Relaxed structures from a DFT study of interstitial H near the interface of Si4O5N2 on Si(001)

They can include metastable forms and reference structures, such as a clean host or a free molecule. Learned potentials proposed many of the starting structures, and made any amorphous part.

A periodic cell (H7N22O54Si154, charge -1), relaxed in r2SCAN:
237
Lattice="11.5491 0 0 0 11.5491 0 -0.5436 -0.5228 28.8671" pbc="T T T"
O 10.847 7.288 0.127
O 7.874 3.472 0.323
O 0.438 11.314 0.292
O 3.329 11.314 0.346
Si 10.345 11.392 0.514
Si 5.256 3.351 0.627
O 5.147 6.054 0.591
Si 4.978 11.279 0.626
Si 2.209 3.577 0.666
Si 9.403 3.721 0.731
Si 4.573 7.558 0.661
Si 9.419 7.406 0.991
Si 2.278 7.593 1.035
Si 1.874 11.347 1.135
O 5.57 8.095 1.835
Si 9.741 1.718 1.926
Si 5.569 1.549 2.024
Si 5.492 5.204 1.994
Si 9.562 9.545 1.954
Si 1.842 5.531 2.06
Si 1.908 1.826 2.244
Si 9.455 5.502 2.266
Si 5.562 9.684 2.289
Si 1.842 9.425 2.402
Si 7.649 1.712 3.231
Si 7.421 5.584 3.394
Si 7.641 9.647 3.399
Si 11.478 1.806 3.501
Si 3.712 5.564 3.511
Si 11.46 5.568 3.468
Si 11.356 9.438 3.521
Si 3.808 1.731 3.581
Si 3.724 9.566 3.75
Si 7.54 3.635 4.719
Si 7.53 7.589 4.695
Si 7.619 -0.058 4.811
Si 11.4 7.498 4.842
Si 11.426 11.406 4.834
Si 3.747 3.676 4.902
Si 11.429 3.696 4.884
Si 3.741 7.512 4.883
Si 3.699 -0.083 5.033
Si 9.434 7.526 6.14
Si 9.509 -0.112 6.198
Si 1.801 3.678 6.244
Si 5.688 3.663 6.208
Si 9.448 3.693 6.163
Si 1.784 7.536 6.204
Si 5.682 7.551 6.19
Si 5.702 11.421 6.222
Si 1.739 11.419 6.271
Si 9.449 5.623 7.542
Si 9.472 9.473 7.515
Si 1.761 1.775 7.618
Si 5.659 1.762 7.593
Si 9.484 1.788 7.574
Si 1.787 5.624 7.585
Si 5.683 5.617 7.551
Si 1.764 9.468 7.557
Si 5.655 9.478 7.556
Si 3.714 1.749 8.926
Si 7.565 1.756 8.947
Si -0.163 5.628 8.925
Si 3.736 5.63 8.923
Si -0.158 9.485 8.902
Si 3.694 9.488 8.889
Si 7.569 9.487 8.918
Si -0.154 1.777 8.958
Si 7.563 5.626 8.953
Si -0.15 -0.162 10.313
Si 3.688 -0.17 10.292
Si 7.549 -0.161 10.326
Si -0.15 3.694 10.294
Si 3.711 3.674 10.265
Si 7.545 3.679 10.28
Si -0.147 7.586 10.271
Si 3.693 7.59 10.266
Si 7.556 7.579 10.286
Si 9.46 3.644 11.619
Si 1.793 3.658 11.637
Si 5.621 3.684 11.636
Si 9.489 7.607 11.631
Si 5.611 7.657 11.622
Si 1.786 -0.171 11.689
Si 5.589 -0.16 11.67
Si 9.48 -0.154 11.686
Si 1.771 7.559 11.657
Si 9.5 5.614 12.843
Si 5.555 5.693 12.856
Si 5.579 1.758 13.024
Si 1.771 5.586 12.964
Si 1.76 1.757 13.061
Si 9.46 1.762 13.059
Si 1.818 9.463 13.083
Si 5.632 9.525 13.119
Si 9.466 9.496 13.079
Si 7.535 5.774 14.045
Si -0.199 5.439 14.253
Si 3.705 5.674 14.313
Si -0.171 1.712 14.445
Si 7.495 1.725 14.386
Si 3.684 1.815 14.441
Si -0.139 9.423 14.407
Si 3.724 9.463 14.531
Si 7.571 9.629 14.52
Si 7.336 3.858 15.287
Si -0.12 7.364 15.532
Si 7.537 7.551 15.589
Si -0.183 -0.231 15.817
Si 3.735 -0.097 15.823
Si -0.259 3.615 15.842
Si 3.614 3.809 15.753
Si 3.735 7.476 15.874
Si 7.624 -0.01 16.067
Si 9.067 3.857 16.755
Si 5.627 4.449 16.797
Si 9.489 7.083 16.777
Si 5.78 6.803 16.939
Si 1.686 6.881 16.935
Si 1.746 0.177 17.035
H 1.735 1.676 17.049
Si 1.705 4.373 17.075
Si 5.576 -0.035 17.319
N 9.28 5.428 17.412
Si 9.679 -0.033 17.486
O 8.299 2.762 17.789
O 1.363 7.847 18.232
O 5.35 10.113 18.211
O 6.039 3.961 18.347
N 5.642 1.35 18.438
N 9.763 7.632 18.416
O 10.229 1.123 18.549
O 6.269 6.985 18.497
O 9.475 10.232 18.46
Si 6.895 2.605 18.616
O 1.976 3.71 18.561
Si 9.679 6.005 18.952
Si 1.83 -0.053 19.372
Si 9.373 8.935 19.421
O 11.111 5.437 19.459
N 3.547 -0.101 19.614
O 3.4 8.669 19.569
Si 4.413 9.942 19.554
Si 1.791 8.374 19.695
Si 4.527 1.324 19.802
Si 7.114 7.07 19.883
N 1.029 1.487 19.963
Si 1.907 3.04 20.043
N 7.781 8.673 20.004
Si 10.852 1.323 20.057
O 7.392 2.33 20.12
N 8.452 5.923 20.116
N 1.168 9.989 20.058
N 3.467 2.523 20.581
O 1.331 7.1 20.68
O 7.547 -0.29 20.79
Si 0.412 5.702 20.826
O 10.354 9.019 20.761
O 5.4 9.713 20.811
O 10.586 -0.013 20.918
O 10.137 2.498 20.922
H 6.106 6.848 20.919
O 1.296 4.294 20.978
Si 7.005 9.756 21.064
Si 7.036 1.19 21.243
Si -0.122 10.185 21.188
N 5.356 1.159 21.351
Si 8.967 5.658 21.733
N 10.703 5.883 22.018
H 2.894 0.501 22.075
Si 3.862 1.6 22.086
O 8.59 4.161 22.215
Si 9.233 2.684 22.287
O 7.985 1.65 22.466
O 8.046 6.728 22.528
O 7.307 9.296 22.595
O 0.516 10.348 22.673
O 5.584 7.498 23.344
Si 7.181 7.843 23.316
O 3.914 2.032 23.649
O 10.139 2.483 23.599
Si 10.897 6.187 23.71
H 1.085 4.652 23.778
O 10.751 7.774 24.045
Si 0.974 10.883 24.167
O 2.486 -0.09 24.348
H 7.075 4.32 24.341
N 0.784 5.469 24.295
O 3.162 8.138 24.328
O 9.572 5.564 24.428
O 0.018 0.559 24.592
Si 4.646 7.555 24.67
Si 3.54 1.022 24.922
N 7.789 7.782 24.911
Si 10.465 1.672 24.965
N 6.98 5.064 25.016
N 0.825 9.491 25.143
O 4.502 6.079 25.339
Si 8.296 6.107 25.282
Si 10.848 8.766 25.336
O 4.873 0.255 25.42
O 9.748 9.936 25.434
O 9.186 0.93 25.621
Si 2.138 8.498 25.555
N 5.326 8.648 25.811
O 11.017 2.755 26.015
Si 1.257 5.534 25.958
Si 7.008 8.844 26.043
N 7.245 10.557 26.043
O 2.926 1.914 26.114
Si 5.628 5.13 26.083
O 1.731 7.065 26.198
Si 8.866 11.027 26.271
O 2.347 4.424 26.354
N 4.98 3.669 26.642
Si 5.903 -0.058 26.663
O 10.805 7.9 26.692
O 2.9 9.36 26.679
Si 3.351 3.28 26.943
N 8.784 6.142 26.91
H 7.348 3.557 26.976
N -0.089 5.242 27.005
Si 4.41 9.115 27.174
O 6.465 1.285 27.301
Si -0.498 3.61 27.387
O 6.215 6.004 27.358
Si 10.37 6.5 27.395
O 7.386 8.354 27.555
Si 6.31 2.88 27.777
Si 7.536 6.757 27.925
N 5.072 10.539 27.874
O 9.234 11.01 27.859
O 9.684 3.553 28.231
O 4.359 7.902 28.223
O 0.575 2.879 28.34
H 1.177 7.292 28.557
N 3.151 3.004 28.668

A periodic cell (H7N22O54Si154, charge -1), relaxed in r2SCAN:
237
Lattice="11.5491 0 0 0 11.5491 0 -0.5436 -0.5228 28.8671" pbc="T T T"
O 10.881 7.327 0.153
O 0.421 11.335 0.273
O 3.32 11.32 0.319
Si 10.325 11.431 0.502
Si 2.244 3.564 0.632
Si 9.062 3.824 0.564
O 5.184 6.053 0.59
Si 4.964 11.275 0.617
Si 4.581 7.551 0.659
Si 5.31 3.341 0.763
Si 9.443 7.439 1.012
Si 2.282 7.586 1.021
Si 1.86 11.353 1.109
H 7.695 3.545 1.36
Si 9.632 1.812 1.792
O 5.57 8.1 1.832
Si 9.551 9.585 1.946
Si 5.516 5.253 2.032
Si 1.818 5.52 2.02
Si 5.554 1.501 2.081
Si 1.876 1.834 2.213
Si 9.397 5.492 2.205
Si 5.555 9.688 2.285
Si 1.828 9.429 2.376
Si 7.647 1.715 3.221
Si 11.396 1.846 3.394
Si 7.429 5.631 3.413
Si 11.413 5.571 3.405
Si 7.635 9.668 3.398
Si 3.68 5.572 3.491
Si 11.343 9.457 3.503
Si 3.755 1.739 3.581
Si 3.704 9.577 3.732
Si 7.524 3.65 4.697
Si 7.516 7.622 4.708
Si 7.608 -0.041 4.813
Si 11.404 3.706 4.832
Si 11.376 7.5 4.802
Si 11.395 11.452 4.776
Si 3.728 3.691 4.891
Si 3.72 7.522 4.866
Si 3.675 -0.077 5.026
Si 9.436 3.706 6.137
Si 9.429 7.544 6.13
Si 1.701 -0.105 6.238
Si 9.504 -0.099 6.182
Si 1.769 3.691 6.212
Si 5.676 3.677 6.19
Si 1.755 7.546 6.177
Si 5.659 7.57 6.182
Si 5.684 11.434 6.211
Si 5.668 5.63 7.536
Si 9.438 5.633 7.523
Si 1.738 9.487 7.526
Si 5.633 9.494 7.548
Si 9.47 9.489 7.502
Si 1.744 1.793 7.597
Si 5.644 1.778 7.579
Si 9.475 1.804 7.555
Si 1.766 5.635 7.561
Si -0.165 1.792 8.945
Si 3.698 1.766 8.909
Si 7.555 1.771 8.93
Si 3.718 5.642 8.902
Si 7.552 5.639 8.935
Si 11.374 5.64 8.91
Si -0.167 9.498 8.894
Si 3.668 9.507 8.87
Si 7.559 9.502 8.899
Si 3.678 7.605 10.246
Si 3.674 -0.153 10.277
Si -0.157 -0.147 10.302
Si 7.54 -0.147 10.31
Si -0.158 3.707 10.283
Si 3.7 3.689 10.252
Si 7.537 3.693 10.266
Si -0.154 7.597 10.259
Si 7.549 7.593 10.268
Si 1.786 3.672 11.628
Si 5.612 3.698 11.622
Si 9.453 3.657 11.608
Si 1.764 7.571 11.647
Si 9.481 7.619 11.617
Si 5.6 7.671 11.602
Si 1.778 -0.156 11.681
Si 5.58 -0.146 11.655
Si 9.472 -0.141 11.674
Si 9.495 5.627 12.834
Si 5.551 5.708 12.843
Si 5.574 1.771 13.012
Si 9.456 1.774 13.049
Si 1.768 5.6 12.957
Si 1.758 1.77 13.054
Si 1.815 9.475 13.073
Si 5.628 9.537 13.104
Si 9.463 9.508 13.067
Si 7.53 5.788 14.036
Si -0.201 5.453 14.245
Si 3.705 5.687 14.306
Si -0.173 1.724 14.437
Si 7.491 1.738 14.377
Si 3.683 1.825 14.434
Si -0.141 9.435 14.396
Si 3.723 9.473 14.522
Si 7.568 9.638 14.508
Si 7.338 3.873 15.281
Si -0.117 7.378 15.527
Si 7.539 7.562 15.584
Si 3.618 3.822 15.746
Si -0.179 -0.221 15.809
Si 3.739 -0.088 15.816
Si -0.256 3.627 15.833
Si 3.739 7.488 15.871
Si 7.627 -0.001 16.056
Si 9.073 3.872 16.746
Si 5.631 4.458 16.795
Si 9.493 7.096 16.774
Si 5.787 6.812 16.94
Si 1.69 6.896 16.933
Si 1.75 0.18 17.032
H 1.738 1.679 17.053
Si 1.709 4.385 17.067
Si 5.583 -0.03 17.311
N 9.292 5.441 17.41
Si 9.685 -0.023 17.48
O 8.307 2.773 17.778
O 1.37 7.86 18.235
O 5.362 10.121 18.21
O 6.046 3.966 18.345
N 5.653 1.356 18.431
N 9.775 7.645 18.414
O 10.24 1.137 18.537
O 6.287 6.987 18.498
O 9.481 10.246 18.461
Si 6.905 2.611 18.607
O 1.983 3.717 18.552
Si 9.699 6.017 18.948
Si 1.841 -0.047 19.371
Si 9.385 8.947 19.421
O 11.131 5.452 19.459
N 3.56 -0.093 19.614
O 3.412 8.678 19.569
Si 4.427 9.949 19.554
Si 1.802 8.384 19.698
Si 4.541 1.331 19.795
Si 7.134 7.072 19.882
Si 10.863 1.336 20.045
N 1.042 1.495 19.958
Si 1.921 3.046 20.034
N 7.795 8.677 20.007
O 7.41 2.33 20.109
N 8.479 5.931 20.119
N 1.183 9.999 20.073
N 3.482 2.531 20.572
O 1.351 7.108 20.683
O 7.559 -0.29 20.798
Si 0.435 5.708 20.825
O 10.365 9.032 20.764
O 5.412 9.717 20.813
O 10.588 -0.001 20.9
O 10.153 2.511 20.916
H 6.132 6.845 20.922
O 1.318 4.301 20.974
Si 7.017 9.756 21.069
Si 7.053 1.195 21.237
Si -0.116 10.205 21.193
N 5.372 1.171 21.344
Si 8.999 5.658 21.733
N 10.735 5.877 22.027
H 2.912 0.514 22.078
Si 3.879 1.615 22.077
O 8.61 4.165 22.219
Si 9.253 2.687 22.285
O 8 1.658 22.46
O 8.075 6.717 22.537
O 7.323 9.29 22.599
O 0.499 10.401 22.686
O 5.618 7.475 23.345
Si 7.213 7.835 23.318
O 3.934 2.054 23.642
O 10.162 2.479 23.594
Si 10.94 6.17 23.722
H 1.138 4.64 23.792
O 10.796 7.757 24.06
Si 0.968 10.917 24.184
H 7.068 4.389 24.296
N 0.825 5.448 24.315
O 3.194 8.123 24.318
O 2.479 -0.048 24.351
O 9.612 5.553 24.437
O 0.028 0.589 24.66
Si 4.676 7.542 24.664
Si 3.557 1.042 24.91
N 7.815 7.762 24.915
Si 10.445 1.696 24.987
N 7.07 4.991 25.106
N 0.848 9.503 25.133
O 4.559 6.05 25.321
Si 8.355 6.095 25.311
Si 10.879 8.764 25.342
O 4.879 0.241 25.386
O 9.764 9.925 25.418
Si 2.164 8.508 25.537
O 9.159 0.919 25.585
N 5.349 8.629 25.812
Si 1.303 5.54 25.98
Si 7.033 8.831 26.039
N 7.251 10.547 26.017
O 3.003 1.951 26.122
O 10.907 2.797 26.055
Si 5.696 5.164 26.108
O 1.766 7.078 26.188
Si 8.875 11.017 26.247
O 2.45 4.476 26.384
Si 5.9 -0.089 26.627
N 5.066 3.683 26.693
O 10.848 7.914 26.707
O 2.929 9.375 26.653
N 8.839 6.159 26.933
Si 3.391 3.296 26.991
N -0.033 5.255 27.033
O 6.437 1.297 27.24
Si 4.428 9.107 27.169
Si -0.467 3.622 27.445
O 6.253 6.06 27.356
Si 10.424 6.514 27.427
O 7.428 8.377 27.552
Si 6.129 2.807 27.794
O 9.229 11.008 27.832
Si 7.589 6.783 27.943
N 5.082 10.54 27.863
O 7.565 3.489 28.03
O 0.756 2.862 28.184
O 4.36 7.899 28.219
O 9.904 3.609 28.503
H 1.215 7.3 28.532
N 3.244 3 28.709

A periodic cell (H7N22O54Si154, charge -1), relaxed in r2SCAN:
237
Lattice="11.5491 0 0 0 11.5491 0 -0.5436 -0.5228 28.8671" pbc="T T T"
O 10.926 7.277 0.164
O 3.297 11.334 0.324
O 0.39 11.357 0.309
Si 9.576 3.814 0.507
Si 10.294 11.442 0.529
Si 2.131 3.593 0.629
O 5.136 6.044 0.584
Si 4.567 7.557 0.647
Si 4.94 11.278 0.629
Si 5.16 3.298 0.819
Si 9.482 7.433 1.018
Si 2.267 7.605 1.013
H 11.073 3.831 1.091
Si 1.84 11.373 1.126
Si 9.53 1.813 1.813
O 5.542 8.088 1.841
Si 5.45 5.246 2.027
Si 1.76 5.543 2.017
Si 9.558 9.576 1.955
Si 5.461 1.479 2.14
Si 1.798 1.858 2.217
Si 9.363 5.47 2.179
Si 5.533 9.681 2.285
Si 1.812 9.44 2.379
Si 7.568 1.704 3.251
Si 11.319 1.854 3.401
Si 7.385 5.614 3.38
Si 11.365 5.581 3.407
Si 7.618 9.651 3.386
Si 3.626 5.581 3.488
Si 11.332 9.463 3.52
Si 3.66 1.741 3.614
Si 3.683 9.58 3.737
Si 7.482 3.654 4.703
Si 7.482 7.603 4.69
Si 7.559 -0.066 4.816
Si 11.365 3.715 4.832
Si 11.34 7.501 4.81
Si 11.348 11.459 4.784
Si 3.682 3.704 4.899
Si 3.684 7.524 4.868
Si 3.62 -0.083 5.043
Si 9.4 3.708 6.138
Si 9.389 7.54 6.127
Si 9.457 -0.103 6.186
Si 1.727 3.693 6.218
Si 5.633 3.68 6.192
Si 1.72 7.545 6.181
Si 5.628 7.563 6.175
Si 5.637 11.428 6.215
Si 1.65 -0.11 6.251
Si 5.635 5.629 7.537
Si 9.404 5.632 7.524
Si 1.696 9.481 7.532
Si 5.597 9.485 7.546
Si 9.424 9.484 7.502
Si 1.711 1.792 7.6
Si 5.613 1.776 7.577
Si 9.441 1.803 7.554
Si 1.732 5.634 7.566
Si 3.668 1.761 8.908
Si 7.524 1.768 8.928
Si 11.35 1.788 8.944
Si 3.685 5.637 8.903
Si 7.52 5.635 8.934
Si 11.339 5.638 8.912
Si 3.633 9.499 8.868
Si 7.52 9.497 8.901
Si 11.34 9.491 8.894
Si 3.674 3.683 10.25
Si 3.648 7.598 10.246
Si -0.188 -0.154 10.299
Si 3.648 -0.16 10.273
Si 7.511 -0.151 10.308
Si -0.187 3.703 10.282
Si 7.51 3.689 10.263
Si -0.187 7.592 10.261
Si 7.518 7.587 10.268
Si 1.759 3.665 11.624
Si 5.588 3.692 11.618
Si 9.424 3.651 11.605
Si 1.734 7.564 11.644
Si 9.45 7.612 11.617
Si 5.572 7.664 11.599
Si 1.751 -0.164 11.675
Si 5.554 -0.153 11.652
Si 9.443 -0.148 11.671
Si 9.468 5.62 12.832
Si 5.529 5.7 12.839
Si 1.735 1.762 13.048
Si 5.554 1.765 13.006
Si 9.432 1.767 13.044
Si 1.744 5.592 12.953
Si 1.793 9.467 13.067
Si 5.606 9.529 13.1
Si 9.438 9.5 13.063
Si 7.506 5.78 14.035
Si -0.226 5.441 14.238
Si 3.685 5.678 14.298
Si -0.196 1.714 14.43
Si 7.471 1.731 14.373
Si 3.665 1.818 14.424
Si -0.163 9.423 14.388
Si 3.703 9.464 14.516
Si 7.546 9.629 14.506
Si 7.321 3.865 15.28
Si -0.135 7.366 15.517
Si 7.523 7.553 15.586
Si 3.603 3.812 15.737
Si -0.194 -0.233 15.799
Si 3.728 -0.095 15.804
Si -0.274 3.616 15.826
Si 3.728 7.478 15.863
Si 7.613 -0.01 16.049
Si 9.058 3.861 16.744
Si 5.613 4.451 16.791
Si 9.48 7.084 16.771
Si 5.774 6.804 16.944
Si 1.678 6.877 16.911
Si 1.74 0.185 17.009
H 1.721 1.684 17.02
Si 1.694 4.373 17.055
Si 5.572 -0.038 17.302
N 9.278 5.429 17.41
Si 9.673 -0.043 17.469
O 8.295 2.76 17.775
O 1.365 7.839 18.214
O 5.356 10.113 18.2
O 6.031 3.958 18.338
N 5.639 1.347 18.422
N 9.769 7.634 18.409
O 10.235 1.105 18.532
O 1.975 3.714 18.542
O 6.277 6.976 18.504
O 9.464 10.23 18.452
Si 6.889 2.602 18.599
Si 9.693 6.007 18.946
Si 1.837 -0.052 19.34
Si 9.381 8.934 19.417
O 11.124 5.443 19.458
O 3.412 8.664 19.55
Si 4.421 9.939 19.543
N 3.551 -0.106 19.604
Si 1.802 8.371 19.669
Si 4.529 1.319 19.787
N 1.038 1.488 19.939
Si 7.13 7.063 19.886
Si 10.861 1.315 20.035
Si 1.914 3.04 20.022
N 7.793 8.666 20.008
N 1.175 9.988 20.014
O 7.386 2.326 20.104
N 8.479 5.928 20.123
N 3.476 2.526 20.563
O 1.352 7.103 20.665
O 7.551 -0.296 20.789
Si 0.436 5.705 20.818
O 10.371 9.024 20.753
O 5.407 9.706 20.803
O 10.62 -0.009 20.927
O 10.123 2.498 20.867
H 6.133 6.836 20.932
O 1.315 4.294 20.966
Si 7.012 9.749 21.063
Si 7.035 1.186 21.227
Si -0.089 10.181 21.169
N 5.355 1.15 21.336
Si 9.009 5.66 21.735
N 10.745 5.885 22.029
H 2.881 0.534 22.08
Si 3.871 1.614 22.072
Si 9.238 2.679 22.243
O 8.615 4.165 22.209
O 7.98 1.66 22.446
O 8.094 6.719 22.548
O 7.317 9.289 22.597
O 0.609 10.314 22.633
Si 7.234 7.839 23.327
O 5.648 7.449 23.374
O 10.173 2.45 23.52
O 3.957 2.052 23.637
Si 10.961 6.182 23.724
H 1.178 4.677 23.767
O 10.802 7.765 24.082
Si 1.051 10.868 24.126
N 0.873 5.487 24.292
O 3.247 8.111 24.342
O 2.547 -0.067 24.368
H 7.091 4.379 24.374
O 9.637 5.553 24.444
O 0.06 0.524 24.492
Si 4.727 7.536 24.706
Si 3.605 1.052 24.922
Si 10.556 1.672 24.883
N 7.847 7.784 24.921
N 0.898 9.49 25.12
N 7.111 4.989 25.178
Si 8.389 6.114 25.326
O 4.947 0.3 25.424
O 4.616 6.058 25.396
Si 10.921 8.773 25.361
O 9.81 9.939 25.455
O 9.3 0.958 25.621
Si 2.214 8.509 25.551
O -0.311 2.789 25.811
N 5.398 8.659 25.825
Si 1.357 5.554 25.958
Si 7.081 8.876 26.043
N 7.3 10.602 26.029
O 3.058 1.973 26.129
Si 5.745 5.168 26.197
O 1.823 7.082 26.21
Si 8.934 11.059 26.262
O 2.496 4.484 26.377
Si 5.958 -0.031 26.675
O 10.912 7.931 26.734
O 2.971 9.394 26.658
N 5.123 3.702 26.833
N 8.881 6.206 26.94
Si 3.424 3.308 27.023
N -0.006 5.255 26.971
Si -0.418 3.588 27.219
Si 4.47 9.135 27.179
O 6.511 1.341 27.327
O 6.309 6.078 27.428
Si 10.474 6.518 27.424
O 7.471 8.421 27.558
O 9.672 3.416 27.827
N 5.106 10.576 27.886
O 9.231 11.039 27.854
Si 6.143 2.802 28.001
Si 7.644 6.832 27.961
O 0.671 2.874 28.168
O 4.389 7.918 28.223
H 1.205 7.337 28.526
O 7.453 3.454 28.648
N 3.152 3.001 28.724

A periodic cell (H7N22O54Si154, charge +1), relaxed in r2SCAN:
237
Lattice="11.5491 0 0 0 11.5491 0 -0.5436 -0.5228 28.8671" pbc="T T T"
O 10.888 7.287 0.141
O 0.397 11.349 0.285
O 3.308 11.327 0.311
Si 10.305 11.391 0.476
O 5.157 6.034 0.589
Si 4.568 7.544 0.641
Si 4.949 11.256 0.616
Si 2.244 3.556 0.658
Si 9.411 3.813 0.669
Si 5.259 3.319 0.839
Si 9.456 7.459 0.995
Si 2.269 7.592 1.001
Si 1.85 11.348 1.107
Si 9.541 1.733 1.827
O 5.551 8.08 1.826
Si 5.485 5.273 2.049
Si 1.809 5.527 2.01
Si 9.552 9.581 1.965
Si 5.498 1.465 2.117
Si 1.846 1.824 2.219
Si 9.371 5.545 2.251
Si 5.533 9.669 2.284
Si 1.821 9.424 2.37
Si 7.569 1.72 3.282
Si 11.365 1.864 3.409
Si 7.387 5.613 3.442
Si 11.422 5.557 3.425
Si 7.613 9.656 3.39
Si 3.652 5.565 3.51
Si 11.345 9.455 3.509
Si 3.705 1.732 3.62
Si 3.689 9.569 3.735
Si 7.495 3.651 4.748
Si 7.504 7.622 4.718
Si 7.584 -0.071 4.829
Si 11.358 7.501 4.811
Si 11.363 11.447 4.779
Si 3.7 3.688 4.914
Si 11.376 3.704 4.86
Si 3.702 7.519 4.875
Si 3.648 11.454 5.042
Si 9.414 7.534 6.143
Si 1.673 -0.107 6.246
Si 9.482 -0.104 6.197
Si 1.747 3.684 6.236
Si 5.639 3.673 6.223
Si 9.416 3.702 6.17
Si 1.738 7.534 6.186
Si 5.641 7.558 6.19
Si 5.656 11.428 6.226
Si 9.42 5.631 7.546
Si 1.71 9.479 7.53
Si 9.449 9.481 7.514
Si 1.723 1.783 7.612
Si 5.625 1.767 7.599
Si 9.456 1.794 7.576
Si 1.745 5.629 7.578
Si 5.649 5.628 7.557
Si 5.618 9.483 7.556
Si 3.678 1.754 8.924
Si 7.537 1.761 8.948
Si 3.697 5.634 8.918
Si 11.356 5.633 8.93
Si 3.647 9.498 8.871
Si 7.54 9.492 8.912
Si 11.362 9.488 8.906
Si 11.366 1.781 8.962
Si 7.534 5.631 8.953
Si -0.173 -0.159 10.315
Si 3.658 -0.167 10.286
Si 7.525 -0.159 10.323
Si -0.174 3.697 10.298
Si 3.684 3.679 10.264
Si 7.522 3.683 10.28
Si -0.172 7.589 10.274
Si 3.659 7.598 10.255
Si 7.532 7.585 10.283
Si 9.437 3.646 11.622
Si 1.771 3.66 11.64
Si 5.597 3.686 11.633
Si 9.464 7.609 11.631
Si 5.582 7.662 11.611
Si 1.764 -0.169 11.691
Si 5.564 -0.159 11.664
Si 9.457 -0.154 11.686
Si 1.748 7.561 11.658
Si 9.48 5.616 12.845
Si 5.535 5.697 12.851
Si 5.562 1.758 13.02
Si 1.755 5.588 12.966
Si 1.746 1.756 13.063
Si 9.443 1.761 13.06
Si 1.803 9.464 13.083
Si 5.614 9.525 13.114
Si 9.449 9.496 13.078
Si 7.514 5.775 14.046
Si -0.215 5.438 14.253
Si 3.692 5.673 14.313
Si -0.184 1.709 14.445
Si 7.479 1.724 14.385
Si 3.674 1.812 14.443
Si -0.152 9.421 14.402
Si 3.712 9.46 14.531
Si 7.555 9.625 14.517
Si 7.324 3.857 15.289
Si -0.127 7.364 15.531
Si 7.525 7.549 15.593
Si -0.185 -0.237 15.815
Si 3.736 -0.102 15.824
Si -0.266 3.613 15.839
Si 3.61 3.807 15.752
Si 3.729 7.474 15.876
Si 7.619 -0.016 16.062
Si 9.063 3.855 16.751
Si 5.621 4.443 16.806
Si 9.483 7.084 16.775
Si 5.774 6.797 16.949
Si 1.681 6.878 16.934
Si 1.747 0.171 17.032
H 1.731 1.67 17.05
Si 1.7 4.371 17.07
Si 5.58 -0.047 17.321
N 9.28 5.427 17.41
Si 9.679 -0.042 17.481
O 8.302 2.759 17.788
O 1.365 7.84 18.238
O 5.361 10.105 18.223
N 5.652 1.338 18.443
O 6.039 3.95 18.354
N 9.769 7.629 18.418
O 10.239 1.115 18.539
O 6.269 6.974 18.51
O 9.47 10.232 18.468
Si 6.901 2.597 18.616
O 1.977 3.708 18.556
Si 9.694 6.001 18.944
Si 1.842 -0.061 19.368
Si 9.383 8.931 19.424
O 11.124 5.43 19.457
N 3.558 -0.111 19.629
O 3.41 8.659 19.578
Si 4.424 9.931 19.564
Si 1.801 8.368 19.695
Si 4.539 1.313 19.801
Si 7.128 7.057 19.883
Si 10.865 1.318 20.04
N 1.042 1.481 19.96
Si 1.919 3.032 20.033
N 7.795 8.657 20.018
O 7.402 2.317 20.123
N 8.475 5.915 20.122
N 1.18 9.984 20.066
N 3.48 2.519 20.578
O 1.345 7.093 20.687
O 7.556 -0.308 20.815
Si 0.438 5.69 20.812
O 10.362 9.02 20.771
O 5.408 9.695 20.828
O 10.598 -0.008 20.921
O 10.146 2.499 20.901
H 6.143 6.829 20.941
O 1.32 4.288 20.98
Si 7.014 9.738 21.071
Si 7.045 1.179 21.244
Si -0.113 10.189 21.184
N 5.364 1.154 21.36
Si 9.002 5.628 21.72
N 10.736 5.85 22.025
H 2.895 0.518 22.102
Si 3.872 1.61 22.077
O 8.613 4.146 22.237
Si 9.249 2.665 22.263
O 7.999 1.639 22.468
O 8.092 6.665 22.578
O 7.326 9.262 22.609
O 0.523 10.366 22.682
Si 7.227 7.806 23.306
O 5.634 7.433 23.36
O 10.173 2.457 23.57
O 3.928 2.054 23.653
H 1.303 4.791 23.707
Si 10.951 6.161 23.703
O 10.782 7.753 24.027
Si 0.993 10.887 24.165
H 7.055 4.368 24.332
N 0.851 5.468 24.309
O 3.204 8.101 24.334
O 2.503 -0.077 24.383
O 9.656 5.537 24.489
O 0.048 0.555 24.644
Si 4.689 7.534 24.666
Si 3.563 1.042 24.91
Si 10.478 1.669 24.938
N 7.822 7.731 24.923
N 0.853 9.482 25.137
N 7.104 4.919 25.18
O 4.58 6.04 25.346
Si 8.371 6.077 25.309
Si 10.878 8.747 25.308
O 4.906 0.288 25.421
O 9.768 9.914 25.402
Si 2.177 8.509 25.547
O 9.19 0.929 25.596
N 5.366 8.626 25.811
O 10.975 2.773 26.004
Si 1.339 5.559 25.958
Si 7.048 8.832 26.018
N 7.264 10.553 26.01
O 3.012 1.95 26.138
Si 5.7 5.161 26.134
O 1.792 7.085 26.228
Si 8.893 11.015 26.221
O 2.471 4.483 26.399
Si 5.925 -0.087 26.637
O 10.802 7.877 26.669
O 2.947 9.386 26.654
N 5.079 3.674 26.752
Si 3.38 3.286 27.007
N -0.003 5.248 27.006
N 8.824 6.069 26.966
Si 4.443 9.11 27.164
O 6.499 1.303 27.285
Si -0.351 3.605 27.355
O 6.271 6.017 27.408
Si 10.43 6.484 27.41
O 7.456 8.377 27.533
H 7.978 4.093 27.557
O 9.222 11.002 27.816
Si 6.049 2.752 27.852
Si 7.593 6.804 27.949
N 5.1 10.545 27.871
O 0.791 2.836 28.18
O 7.55 3.514 28.237
O 4.383 7.891 28.207
O 9.95 3.578 28.378
H 1.19 7.31 28.519
N 3.248 2.992 28.731
